Relaxed crystal structures

Hf20VAg3Sn12 (P-31m), relaxed in r2SCAN:
{"group": "P-31m", "cell": {"a": 8.614, "c": 11.678}, "sites": [["Hf", "2c", "1/3", "2/3", 0], ["Hf", "2d", "1/3", "2/3", 0.5], ["Hf", "4h", "1/3", "2/3", 0.2501], ["Hf", "6k", 0.2773, 0, 0.1184], ["Hf", "6k", 0.2853, 0, 0.6245], ["V", "1a", 0, 0, 0], ["Ag", "1b", 0, 0, 0.5], ["Ag", "2e", 0, 0, 0.2516], ["Sn", "6k", 0.3763, 0, 0.3734], ["Sn", "6k", 0.3802, 0, 0.8729]]}

LiHf20Ag3Sn12 (P-31m), relaxed in r2SCAN:
{"group": "P-31m", "cell": {"a": 8.613, "c": 11.683}, "sites": [["Li", "1a", 0, 0, 0], ["Hf", "2c", "1/3", "2/3", 0], ["Hf", "2d", "1/3", "2/3", 0.5], ["Hf", "4h", "1/3", "2/3", 0.2491], ["Hf", "6k", 0.2814, 0, 0.375], ["Hf", "6k", 0.2894, 0, 0.8743], ["Ag", "1b", 0, 0, 0.5], ["Ag", "2e", 0, 0, 0.2388], ["Sn", "6k", 0.3726, 0, 0.1251], ["Sn", "6k", 0.3792, 0, 0.6245]]}

Hf20Ag3BeSn12 (P-31m), relaxed in r2SCAN:
{"group": "P-31m", "cell": {"a": 8.577, "c": 11.703}, "sites": [["Hf", "2c", "1/3", "2/3", 0], ["Hf", "2d", "1/3", "2/3", 0.5], ["Hf", "4h", "1/3", "2/3", 0.2476], ["Hf", "6k", 0.2587, 0, 0.3877], ["Hf", "6k", 0.2894, 0, 0.8765], ["Ag", "1a", 0, 0, 0], ["Ag", "2e", 0, 0, 0.2377], ["Be", "1b", 0, 0, 0.5], ["Sn", "6k", 0.3735, 0, 0.1299], ["Sn", "6k", 0.3915, 0, 0.6261]]}

Hf20VAg3Sn12 (P-31m), relaxed in PBEsol:
{"group": "P-31m", "cell": {"a": 8.559, "c": 11.592}, "sites": [["Hf", "2c", "1/3", "2/3", 0], ["Hf", "2d", "1/3", "2/3", 0.5], ["Hf", "4h", "1/3", "2/3", 0.25], ["Hf", "6k", 0.2748, 0, 0.1179], ["Hf", "6k", 0.2857, 0, 0.6236], ["V", "1a", 0, 0, 0], ["Ag", "1b", 0, 0, 0.5], ["Ag", "2e", 0, 0, 0.2531], ["Sn", "6k", 0.3759, 0, 0.3727], ["Sn", "6k", 0.382, 0, 0.8728]]}

Hf20RhAg3Sn12 (P-31m), relaxed in r2SCAN:
{"group": "P-31m", "cell": {"a": 8.619, "c": 11.696}, "sites": [["Hf", "2c", "1/3", "2/3", 0], ["Hf", "2d", "1/3", "2/3", 0.5], ["Hf", "4h", "1/3", "2/3", 0.2515], ["Hf", "6k", 0.267, 0, 0.1153], ["Hf", "6k", 0.2876, 0, 0.6227], ["Rh", "1a", 0, 0, 0], ["Ag", "1b", 0, 0, 0.5], ["Ag", "2e", 0, 0, 0.2572], ["Sn", "6k", 0.3749, 0, 0.3718], ["Sn", "6k", 0.3901, 0, 0.873]]}

Hf20Ag3Sn12Ge (P-31m), relaxed in r2SCAN:
{"group": "P-31m", "cell": {"a": 8.608, "c": 11.706}, "sites": [["Hf", "2c", "1/3", "2/3", 0], ["Hf", "2d", "1/3", "2/3", 0.5], ["Hf", "4h", "1/3", "2/3", 0.248], ["Hf", "6k", 0.268, 0, 0.3811], ["Hf", "6k", 0.2872, 0, 0.8752], ["Ag", "1a", 0, 0, 0], ["Ag", "2e", 0, 0, 0.2401], ["Sn", "6k", 0.3756, 0, 0.1276], ["Sn", "6k", 0.389, 0, 0.6262], ["Ge", "1b", 0, 0, 0.5]]}

Hf20Ag3ZnSn12 (P-31m), relaxed in r2SCAN:
{"group": "P-31m", "cell": {"a": 8.607, "c": 11.696}, "sites": [["Hf", "2c", "1/3", "2/3", 0], ["Hf", "2d", "1/3", "2/3", 0.5], ["Hf", "4h", "1/3", "2/3", 0.2485], ["Hf", "6k", 0.2712, 0, 0.3812], ["Hf", "6k", 0.2874, 0, 0.8755], ["Ag", "1a", 0, 0, 0], ["Ag", "2e", 0, 0, 0.2417], ["Zn", "1b", 0, 0, 0.5], ["Sn", "6k", 0.3752, 0, 0.1279], ["Sn", "6k", 0.3854, 0, 0.6253]]}

Hf20Ag3AuSn12 (P-31m), relaxed in r2SCAN:
{"group": "P-31m", "cell": {"a": 8.63, "c": 11.696}, "sites": [["Hf", "2c", "1/3", "2/3", 0], ["Hf", "2d", "1/3", "2/3", 0.5], ["Hf", "4h", "1/3", "2/3", 0.2494], ["Hf", "6k", 0.2795, 0, 0.3763], ["Hf", "6k", 0.2856, 0, 0.8747], ["Ag", "1a", 0, 0, 0], ["Ag", "2e", 0, 0, 0.2452], ["Au", "1b", 0, 0, 0.5], ["Sn", "6k", 0.3767, 0, 0.1256], ["Sn", "6k", 0.3816, 0, 0.6251]]}

Hf20Ag3Sn12Bi (P-31m), relaxed in r2SCAN:
{"group": "P-31m", "cell": {"a": 8.658, "c": 11.75}, "sites": [["Hf", "2c", "1/3", "2/3", 0], ["Hf", "2d", "1/3", "2/3", 0.5], ["Hf", "4h", "1/3", "2/3", 0.2483], ["Hf", "6k", 0.2819, 0, 0.3717], ["Hf", "6k", 0.2857, 0, 0.8738], ["Ag", "1a", 0, 0, 0], ["Ag", "2e", 0, 0, 0.2406], ["Sn", "6k", 0.3774, 0, 0.1241], ["Sn", "6k", 0.3836, 0, 0.6252], ["Bi", "1b", 0, 0, 0.5]]}

Hf20Ag3PbSn12 (P-31m), relaxed in r2SCAN:
{"group": "P-31m", "cell": {"a": 8.65, "c": 11.745}, "sites": [["Hf", "2c", "1/3", "2/3", 0], ["Hf", "2d", "1/3", "2/3", 0.5], ["Hf", "4h", "1/3", "2/3", 0.2484], ["Hf", "6k", 0.2814, 0, 0.3726], ["Hf", "6k", 0.2854, 0, 0.8742], ["Ag", "1a", 0, 0, 0], ["Ag", "2e", 0, 0, 0.2418], ["Pb", "1b", 0, 0, 0.5], ["Sn", "6k", 0.3776, 0, 0.1246], ["Sn", "6k", 0.3829, 0, 0.6247]]}

LuHf20Ag3Sn12 (P-31m), no spin, relaxed in r2SCAN:
{"group": "P-31m", "cell": {"a": 8.648, "c": 11.762}, "sites": [["Hf", "2c", "1/3", "2/3", 0], ["Hf", "2d", "1/3", "2/3", 0.5], ["Hf", "4h", "1/3", "2/3", 0.2509], ["Hf", "6k", 0.3092, 0, 0.3665], ["Hf", "6k", 0.2825, 0, 0.8714], ["Ag", "1a", 0, 0, 0], ["Ag", "2e", 0, 0, 0.2566], ["Lu", "1b", 0, 0, 0.5], ["Sn", "6k", 0.3788, 0, 0.1197], ["Sn", "6k", 0.3597, 0, 0.6234]]}
